Relaxed structures: amorphous Sb40Ge20Sn10Se30

A learned potential made each cell by melting and quenching, and DFT then relaxed it at 0 K.

A cell of the glass, with its volume free (20 Ge, 40 Sb, 30 Se and 10 Sn atoms), relaxed in r2SCAN+rVV10:
100
Lattice="14.2425 0 0 0 14.2425 0 0 0 14.2425" pbc="T T T"
Sb 12.503 13.694 0.17
Sb 10.241 4.259 0.322
Se 8.345 13.826 0.495
Sb 0.674 5.768 0.732
Sb 8.623 6.62 0.724
Sb 0.573 1.092 0.875
Sb 3.724 8.677 0.98
Ge 2.627 12.384 1.088
Ge 3.411 2.602 1.374
Sb 10.567 10.965 1.719
Se 0.273 11.719 1.745
Se 7.276 2.048 1.921
Sb 5.653 4.038 2.048
Sb 11.93 8.376 1.965
Se 8.131 10.018 2.117
Sb 4.016 0.185 2.329
Se 11.271 1.242 2.341
Sb 12.766 5.054 2.546
Ge 1.831 7.492 2.462
Se 3.891 10.744 2.482
Sn 9.393 3.075 3.242
Sb 13.531 2.364 3.348
Sn 5.575 7.374 3.306
Sb 2.128 3.64 3.514
Sb 8.143 5.954 3.5
Sb 14.173 9.042 3.673
Se 6.394 12.909 3.841
Sn 9.951 13.386 3.799
Sn 0.589 13.294 3.889
Ge 7.526 10.871 4.292
Sb 3.119 6.188 4.531
Sb 9.906 7.982 4.556
Sb 3.055 1.226 4.878
Sb 14.047 6.396 4.877
Se 12.426 12.878 5.008
Se 5.579 1.822 5.34
Se 6.069 9.249 5.408
Se 9.52 1.222 5.633
Se 11.12 4.058 5.552
Se 1.439 11.306 5.687
Se 9.293 11.277 5.757
Ge 11.588 6.385 5.948
Ge 6.182 13.811 6.051
Sn 12.644 1.375 6.379
Ge 8.107 8.386 6.578
Se 0.408 3.839 6.801
Se 7.277 6.119 7.137
Se 4.433 12.536 7.061
Se 1.183 7.676 7.322
Se 12.399 9.47 7.317
Sn 13.692 11.896 7.318
Sb 8.405 13.978 7.465
Ge 2.511 9.851 7.552
Sb 5.257 3.512 7.715
Se 0.479 0.061 7.837
Sn 9.611 4.007 7.833
Sn 2.401 5.31 8.163
Ge 13.234 4.373 8.643
Sb 11.383 6.316 8.632
Se 11.488 12.688 8.691
Se 3.459 1.963 8.834
Ge 8.514 9.64 8.8
Se 4.834 8.435 8.863
Ge 10.884 10.36 8.981
Sb 7.439 1.959 9.061
Se 11.788 2.429 9.064
Ge 6.414 6.667 9.349
Se 0.983 10.869 9.329
Ge 5.064 12.726 9.375
Sn 13.917 8.412 9.571
Sb 7.559 11.943 9.9
Ge 5.218 0.825 10.056
Sn 13.426 0.383 10.221
Se 5.273 4.811 10.193
Se 0.591 4.991 10.315
Sb 8.424 7.733 10.742
Sb 9.251 14.223 10.886
Se 8.973 4.31 11.013
Ge 4.371 9.041 11.151
Sb 3.585 11.603 11.326
Sb 1.314 2.259 11.441
Sb 11.782 10.082 11.454
Se 2.274 7.921 11.704
Sb 11.359 4.975 11.871
Sb 13.987 12.32 12.224
Ge 7.383 11.121 12.433
Ge 5.237 0.746 12.536
Sb 6.521 8.579 12.742
Sb 2.013 13.953 12.734
Se 11.586 1.417 12.789
Sb 11.03 7.714 12.813
Ge 7.716 0.946 12.867
Sb 3.829 3.085 12.998
Ge 8.183 3.369 13.147
Sb 9.839 12.097 13.157
Sb 13.601 3.068 13.392
Sb 1.38 9.694 13.487
Sb 5.291 12.378 13.502
Sb 6.212 5.132 13.7
Ge 13.502 7.905 14.058

A cell of the glass, with its volume free (20 Ge, 40 Sb, 30 Se and 10 Sn atoms), relaxed in r2SCAN+rVV10:
100
Lattice="14.2831 0 0 0 14.2831 0 0 0 14.2831" pbc="T T T"
Sb 9.185 9.301 0.012
Sb 7.449 13.459 0.132
Sb 1.838 5.044 0.468
Ge 3.082 7.389 0.958
Se 10.446 1.033 1.14
Sb 5.961 9.89 1.411
Ge 10.802 7.609 1.478
Sb 3.502 11.28 1.454
Sb 5.468 6.205 1.634
Sb 14.159 10.115 1.925
Sb 8.349 11.358 2.074
Se 14.104 0.997 2.304
Sn 8.495 2.749 2.324
Se 2.846 3.511 2.306
Sb 13.267 4.848 2.294
Sn 2.14 13.837 2.263
Se 6.285 1.137 2.457
Ge 10.707 13.196 2.525
Ge 1.678 8.335 2.929
Se 9.077 6.576 2.961
Ge 0.674 3.021 3.252
Sb 11.613 9.751 3.386
Se 0.57 11.939 3.65
Sb 5.425 8.258 3.679
Ge 0.118 6.606 3.912
Sb 11.384 3.589 4.082
Se 9.524 0.463 4.276
Se 6.699 4.213 4.402
Sb 12.778 13.525 4.376
Sb 7.077 13.838 4.373
Sb 4.47 11.535 4.489
Se 3.482 13.956 4.718
Ge 12.471 7.739 4.875
Se 3.334 5.717 5.036
Sb 10.443 6.026 5.177
Sb 7.855 8.174 5.23
Sn 4.597 2.651 5.293
Sb 2.771 9.277 5.319
Se 11.739 11.339 5.48
Ge 1.075 5.367 5.84
Sb 0.897 2.705 5.907
Ge 6.844 5.832 6.152
Sn 8.732 2.587 6.378
Ge 12.566 2.943 6.401
Se 6.481 1.03 6.548
Se 8.203 11.883 6.455
Sn 1.115 13.562 6.666
Ge 11.759 0.603 6.96
Ge 4.546 5.812 7.059
Sb 0.822 10.513 7.154
Sb 5.681 11.791 7.309
Sb 13.005 8.515 7.386
Sb 6.474 9.112 7.751
Se 8.151 4.936 7.948
Se 4.282 3.634 7.964
Sb 12.131 4.863 8.295
Sb 0.337 6.297 8.258
Ge 4.262 7.826 8.436
Ge 10.48 9.231 8.456
Se 13.535 14.26 8.526
Se 9.867 1.143 8.551
Se 2.939 13.922 8.593
Sn 9.038 12.842 8.799
Se 11.299 11.48 9.018
Sb 2.826 9.936 9.141
Sb 1.422 1.418 9.672
Sn 6.376 4.141 9.949
Se 12.878 3.191 10.188
Sb 7.461 9.776 10.43
Se 4.968 6.812 10.529
Sb 6.509 12.528 10.457
Se 6.125 1.371 10.704
Se 9.119 4.031 10.921
Sb 0.074 11.089 10.929
Se 1.832 5.17 11.053
Sb 10.518 8.281 11.122
Sb 1.251 8.493 11.058
Sb 11.661 13.947 11.576
Sn 3.679 1.751 11.805
Ge 13.923 4.509 11.911
Se 4.118 12.217 11.889
Ge 5.577 8.619 12.049
Sb 0.158 0.301 12.052
Ge 12.286 9.987 12.218
Sn 8.291 1.783 12.327
Ge 12.268 6.484 12.318
Se 8.35 11.977 12.423
Sb 3.804 4.543 12.731
Sn 8.355 5.549 12.939
Sb 11.295 2.038 13.193
Sb 3.133 9.313 13.2
Se 13.343 8.239 13.66
Sb 0.526 12.133 13.658
Sb 14.151 2.586 13.809
Sb 11.853 12.134 13.839
Ge 4.802 12.975 14.04
Se 7.158 3.464 14.137
Se 10.809 5.527 14.129
Ge 6.869 7.811 14.096
Se 3.913 0.914 14.271

A cell of the glass, with its volume free (20 Ge, 40 Sb, 30 Se and 10 Sn atoms), relaxed in r2SCAN+rVV10:
100
Lattice="14.2805 0 0 0 14.2805 0 0 0 14.2805" pbc="T T T"
Sn 2.238 7.058 0.287
Se 7.051 6.424 0.516
Ge 11.145 3.2 1.133
Se 14.21 7.961 1.236
Sn 10.064 10.678 1.285
Se 3.573 1.487 1.413
Sb 5.256 3.574 1.409
Se 7.334 10.132 1.392
Se 8.862 2.703 1.715
Se 1.297 4.428 1.705
Se 11.463 5.343 2.023
Ge 8.51 7.83 1.967
Se 12.813 1.732 2.082
Se 9.935 13.309 2.094
Sb 1.444 12.981 2.169
Sb 4.082 7.389 2.548
Ge 3.406 4.85 2.85
Sb 3.801 11.369 2.788
Sb 6.222 13.068 2.775
Ge 12.122 13.679 3.151
Sb 13.908 11.076 3.314
Sn 0.269 6.714 3.607
Se 2.279 8.477 4.05
Sn 8.74 1.137 4.113
Se 6.037 3.004 4.163
Sb 13.868 3.239 4.271
Sb 7.333 7.014 4.337
Sb 6.111 9.63 4.298
Sb 4.919 0.582 4.628
Sb 10.671 10.062 4.686
Sb 0.917 0.686 4.895
Ge 12.753 8.226 4.987
Se 9.462 3.596 5.077
Ge 3.993 4.031 5.105
Se 11.097 0.393 5.342
Sb 7.9 11.654 5.497
Sb 3.473 12.046 5.632
Ge 11.575 2.777 5.66
Se 11.243 6.406 5.812
Ge 9.333 8.01 5.801
Sb 0.598 11.292 5.949
Ge 2.797 2.125 6.198
Ge 6.792 14.029 6.388
Sb 4.83 6.067 6.725
Se 1.033 3.981 6.801
Sb 4.62 9.579 6.765
Sb 11.445 11.774 6.92
Ge 14.15 8.862 6.984
Sb 13.849 14.188 7.336
Sb 6.743 3.95 7.366
Sb 8.837 0.802 7.985
Sn 12.828 6.03 8
Se 11.806 3.279 8.08
Ge 8.676 8.616 8.075
Sb 6.994 10.681 8.083
Ge 14.127 2.423 8.26
Se 5.176 13.715 8.28
Ge 12.532 9.939 8.448
Ge 3.465 1.284 8.539
Sb 1.841 8.411 8.767
Sb 3.053 5.768 8.988
Sb 1.736 13.163 8.954
Sb 9.597 12.502 9.09
Ge 5.393 2.865 9.403
Sb 8.481 4.653 9.528
Ge 7.382 7.082 9.504
Ge 10.657 8.814 9.657
Sb 6.85 0.687 10.071
Se 11.251 6.505 10.084
Sb 3.822 10.498 10.101
Sb 13.716 11.51 10.244
Sb 11.94 13.765 10.315
Se 0.636 2.832 10.496
Sb 4.96 7.09 10.691
Ge 1.455 0.594 10.996
Sb 0.22 8.298 11.259
Se 8.25 8.383 11.411
Sb 6.188 4.414 11.455
Se 3.761 1.028 11.791
Se 5.547 11.631 11.871
Sb 9.648 1.524 11.989
Ge 2.002 10.195 12.023
Sn 11.622 9.872 12.113
Se 1.565 6.262 12.164
Sn 8.943 6.159 12.795
Se 9.553 11.502 12.832
Se 0.19 0.139 12.964
Se 11.431 3.186 13.034
Sb 11.187 13.549 13.118
Sn 6.039 9.015 13.375
Se 4.001 4.538 13.468
Sb 4.21 13.302 13.457
Sb 7.489 2.218 13.743
Se 10.832 7.914 13.845
Sn 0.958 12.008 13.758
Sb 2.105 2.806 13.99
Se 3.213 9.471 14.008
Sn 12.838 6.076 14.063
Se 12.89 10.969 14.271
Sb 6.921 13.686 14.266

A cell of the glass, with its volume free (20 Ge, 40 Sb, 30 Se and 10 Sn atoms), relaxed in r2SCAN+rVV10:
100
Lattice="14.2482 0 0 0 14.2482 0 0 0 14.2482" pbc="T T T"
Ge 5.42 0.697 0.002
Ge 4.769 5.468 0.001
Se 10.429 4.133 0.301
Ge 13.967 2.99 0.479
Ge 9.094 9.749 0.514
Se 7.316 11.389 0.77
Se 12.119 7.636 0.944
Sb 11.865 1.17 1.023
Sb 2.043 7.59 1.004
Se 8.164 7.538 1.066
Ge 0.971 0.8 1.215
Sb 5.103 7.815 1.333
Se 3.503 3.913 1.366
Sb 3.464 13.961 1.653
Ge 5.367 2.441 1.897
Sb 3.692 11.132 2.104
Sb 9.136 1.199 2.203
Sb 11.083 10.269 2.245
Sn 11.563 5.484 2.286
Sb 0.877 11.179 2.766
Sb 14.04 4.264 2.878
Sb 7.074 4.22 3.011
Sb 13.462 14.138 3.082
Sb 0.313 8.385 3.218
Sb 10.069 12.838 3.171
Sn 2.71 5.71 3.586
Se 5.481 6.146 3.801
Sb 4.339 1.091 3.957
Sb 8.973 8.861 4.106
Ge 12.854 2.303 4.231
Ge 10.372 2.567 4.192
Sb 7.831 11.611 4.485
Sb 9.724 5.275 4.587
Sn 7.079 0.419 4.786
Se 2.222 8.224 5.024
Sb 4.737 11.688 5.24
Se 12.635 10.274 5.298
Se 7.017 3.077 5.378
Se 2.539 3.771 5.524
Sb 1.798 11.604 5.623
Ge 11.163 13.459 5.649
Sb 1.675 0.25 5.763
Sb 13.55 6.2 5.899
Se 9.811 1.255 6.136
Ge 10.472 9.726 6.192
Sb 7.098 7.785 6.441
Sn 4.979 4.646 6.805
Sb 4.674 9.263 6.825
Sb 12.797 2.603 6.91
Sb 9.249 11.987 7.023
Ge 0.68 4.207 7.053
Sb 11.09 5.529 7.264
Sb 5.915 13.408 7.298
Sb 13.54 14.058 7.388
Sn 13.852 10.919 7.623
Ge 3.576 0.449 7.733
Sb 0.626 7.996 7.692
Sb 3.147 6.679 8.272
Sb 10.836 8.24 8.381
Se 3.859 2.72 8.625
Se 7.414 1.576 8.726
Sb 8.057 9.049 8.788
Se 6.924 5.086 9.11
Se 2.38 11.277 9.279
Sb 4.99 10.641 9.352
Se 10.881 14.162 9.541
Sb 1.427 4.74 9.608
Sn 10.212 3.403 9.714
Ge 2.426 13.67 9.671
Se 0.247 0.304 9.807
Se 13.842 6.668 9.821
Ge 6.657 7.188 10.223
Ge 8.695 0.447 10.305
Sn 5.89 2.977 10.608
Sb 4.118 8.093 10.633
Sn 10.303 11.551 10.625
Se 12.644 3.374 11.122
Se 7.574 12.753 11.108
Se 9.896 5.739 11.201
Se 13.072 10.603 11.201
Ge 11.79 8.46 11.285
Se 9.094 1.949 12.102
Ge 2.82 13.849 12.095
Sn 11.789 0.717 12.239
Se 3.313 5.543 12.343
Se 9.43 9.256 12.418
Se 4.6 12.315 12.436
Ge 11.646 4.921 12.644
Se 3.741 1.715 12.711
Sn 7.861 6.778 12.7
Sb 1.562 9.168 12.818
Sb 13.427 6.843 13.009
Se 5.388 9.048 13.237
Se 10.702 12.493 13.17
Sb 0.396 13.634 13.251
Se 6.825 4.429 13.699
Ge 3.595 10.598 13.717
Sb 8.248 13.44 13.657
Ge 1.348 5.19 13.914
Sb 13.784 10.928 13.853

A cell of the glass, with its volume free (20 Ge, 40 Sb, 30 Se and 10 Sn atoms), relaxed in r2SCAN+rVV10:
100
Lattice="14.2578 0 0 0 14.2578 0 0 0 14.2578" pbc="T T T"
Sn 7.628 4.787 0.123
Sb 3.153 6.899 0.146
Se 1.353 9.748 0.066
Se 5.115 11.17 0.286
Sb 3.343 3.925 0.394
Sb 12.004 4.279 0.661
Se 2.557 0.03 0.826
Se 9.787 2.76 0.752
Se 0.174 6.056 0.84
Se 12.384 0.397 0.984
Sb 7.453 9.01 0.963
Se 12.129 9.532 1.083
Se 8.595 12.657 1.511
Sb 13.904 2.375 1.725
Se 8.713 6.776 1.91
Sb 5.682 3.831 2.123
Sn 0.361 12.972 2.244
Sb 6.873 0.102 2.476
Sb 4.552 12.45 2.519
Sn 10.376 0.051 2.79
Ge 3.748 8.271 2.942
Sb 11.386 5.448 3.227
Sb 1.381 5.531 3.225
Se 11.558 11.837 3.381
Ge 4.987 6.035 3.494
Se 1.701 10.985 3.458
Sn 8.879 10.874 3.756
Sb 9.273 3.505 3.899
Sb 5.637 10.183 3.907
Sb 7.274 7.271 4.215
Sb 1.604 8.063 4.642
Sb 12.409 8.727 4.691
Se 3.149 2.76 4.873
Sb 13.564 4.396 4.887
Se 13.831 0.014 5.028
Se 8.25 12.954 5.428
Se 4.261 13.533 5.446
Sb 11.13 2.11 5.582
Ge 4.183 4.838 5.557
Ge 8.299 5.259 5.59
Ge 12.178 12.63 5.556
Sn 1.608 12.487 5.692
Se 10.072 9.217 5.88
Ge 12.509 6.511 6.252
Se 6.71 1.922 6.351
Ge 10.184 13.949 6.392
Se 13.381 10.681 6.484
Sb 5.142 11.275 6.521
Ge 6.334 4.297 6.759
Sb 2.04 5.936 6.802
Se 5.815 7.528 6.816
Ge 10.195 5.817 7.032
Sn 3.744 1.411 7.135
Sb 2.586 10.254 7.415
Ge 7.316 9.28 7.658
Sb 10.555 3.365 8.177
Se 1.502 14.191 8.208
Sn 11.55 9.491 8.251
Ge 7.462 0.929 8.405
Se 13.115 3.519 8.366
Sb 13.706 7.455 8.413
Se 9.242 7.528 8.644
Sb 3.645 7.66 8.554
Ge 2.83 12.428 9.137
Sb 10.095 14.223 9.092
Ge 6.403 4.704 9.186
Sb 2.385 3.411 9.28
Sb 8.953 11.608 9.268
Sb 5.187 13.939 9.414
Se 12.65 12.939 9.697
Sb 5.646 9.702 9.945
Ge 12.925 5.392 9.979
Se 7.371 2.659 10.084
Ge 8.028 6.206 10.29
Ge 4.24 4.979 10.406
Se 1.739 8.247 10.621
Sb 11.265 11.082 10.912
Sb 6.765 12.136 11.123
Sb 3.448 1.385 11.183
Sb 10.229 5.023 11.264
Se 2.093 12.04 11.393
Sb 0.701 4.382 11.488
Ge 6.986 8.069 11.505
Se 12.078 2.178 11.695
Ge 2.575 6.299 11.79
Se 12.835 7.776 12.062
Sn 3.395 9.792 12.162
Sn 13.077 14.086 12.296
Sb 8.536 0.174 12.38
Sb 5.129 3.388 12.452
Ge 9.869 2.561 12.553
Sb 8.974 9.352 12.734
Se 10.604 12.848 12.975
Sn 4.404 13.415 13.169
Sb 10.637 7.043 13.36
Sb 1.218 1.737 13.562
Sb 5.89 7.129 13.718
Se 6.494 0.907 14.199
Ge 13.763 8.206 14.232
Sb 13.571 11.468 14.16

A cell of the glass, with its volume free (20 Ge, 40 Sb, 30 Se and 10 Sn atoms), relaxed in r2SCAN+rVV10:
100
Lattice="14.246 0 0 0 14.246 0 0 0 14.246" pbc="T T T"
Sb 3.192 5.251 0.16
Sb 8.39 2.073 0.267
Sb 4.831 7.619 0.422
Sb 7.718 13.554 0.517
Sn 13.631 4.072 0.94
Sb 1.521 1.121 1.309
Se 13.338 9.576 1.331
Ge 5.937 2.395 1.386
Ge 1.234 10.678 1.739
Sb 3.571 13.284 1.768
Se 12.111 12.863 1.892
Se 11.945 6.091 2.11
Se 8.706 7.477 2.249
Ge 0.358 7.61 2.225
Ge 9.559 5.086 2.304
Se 11.944 2.485 2.432
Se 2.509 8.84 2.563
Se 9.356 10.889 2.873
Ge 14.036 13.908 2.879
Se 6.265 4.195 2.98
Sb 6.202 7.344 3.031
Sb 5.75 0.38 3.095
Sn 9.744 13.579 3.169
Se 0.827 4.674 3.455
Sb 5.248 10.009 3.748
Sn 12.205 10.723 3.72
Se 0.871 11.96 3.838
Ge 13.18 1.519 4.272
Ge 13.003 5.643 4.281
Sb 3.337 1.677 4.376
Sb 7.476 11.615 4.575
Sb 3.264 6.337 4.849
Se 13.716 7.87 4.786
Ge 4.669 4.038 4.859
Ge 0.925 2.819 5.036
Se 9.607 5.231 5.049
Sb 8.651 2.437 5.085
Se 7.366 7.811 5.721
Se 10.9 13.146 5.661
Ge 11.702 4.421 6.005
Se 4.327 12.315 5.989
Sb 11.334 1.606 6.175
Se 7.252 0.293 6.347
Sb 4.862 8.495 6.275
Sb 10.55 9.13 6.57
Se 1.95 9.768 6.583
Sb 3.471 0.341 6.973
Se 0.422 3.98 7.134
Sb 0.776 13.338 7.126
Sb 8.278 10.811 7.277
Ge 4.808 3.845 7.398
Sb 2.53 5.501 7.515
Sn 8.047 6.018 7.473
Sn 14.242 8.253 7.54
Se 12.579 10.415 7.564
Ge 9.258 13.339 7.562
Sb 8.523 3.212 7.87
Ge 5.196 11.12 7.964
Sb 12.103 5.619 8.426
Sb 6.224 1.537 8.482
Sb 13.441 0.999 8.646
Se 5.635 5.835 8.561
Ge 2.904 10.339 8.732
Sb 10.007 7.495 8.918
Sb 1.908 1.977 9.331
Ge 1.544 12.274 9.502
Sb 11.569 12.878 9.522
Sb 10.826 3.257 9.591
Sb 5.621 12.856 10.099
Ge 8.21 11.751 10.206
Sb 3.051 8.089 10.362
Sb 0.685 6.129 10.603
Ge 13.714 11.775 10.787
Sb 8.606 4.602 10.894
Se 7.682 9.382 10.934
Sb 2.776 14.072 11.067
Se 1.721 3.777 11.244
Se 13.661 9.362 11.185
Sn 10.804 9.545 11.338
Sb 5.189 10.207 11.314
Se 10.472 0.127 11.455
Sb 7.691 1.973 11.672
Se 5.169 2.777 11.737
Sn 4.574 5.496 11.742
Ge 1.568 8.98 12.463
Ge 8.995 12.631 12.463
Sb 0.32 0.651 12.939
Se 12.002 3.716 12.921
Se 13.714 12.444 13.118
Se 6.725 6.52 13.213
Se 10.669 7.581 13.23
Sn 9.738 5.04 13.536
Sb 0.77 6.582 13.547
Se 10.468 11.06 13.528
Sb 2.272 11.38 13.549
Sb 5.062 13.716 13.577
Sn 11.626 1.19 13.937
Ge 4.069 2.23 13.922
Sn 8.391 8.85 13.98
Sb 5.053 10.633 14.153
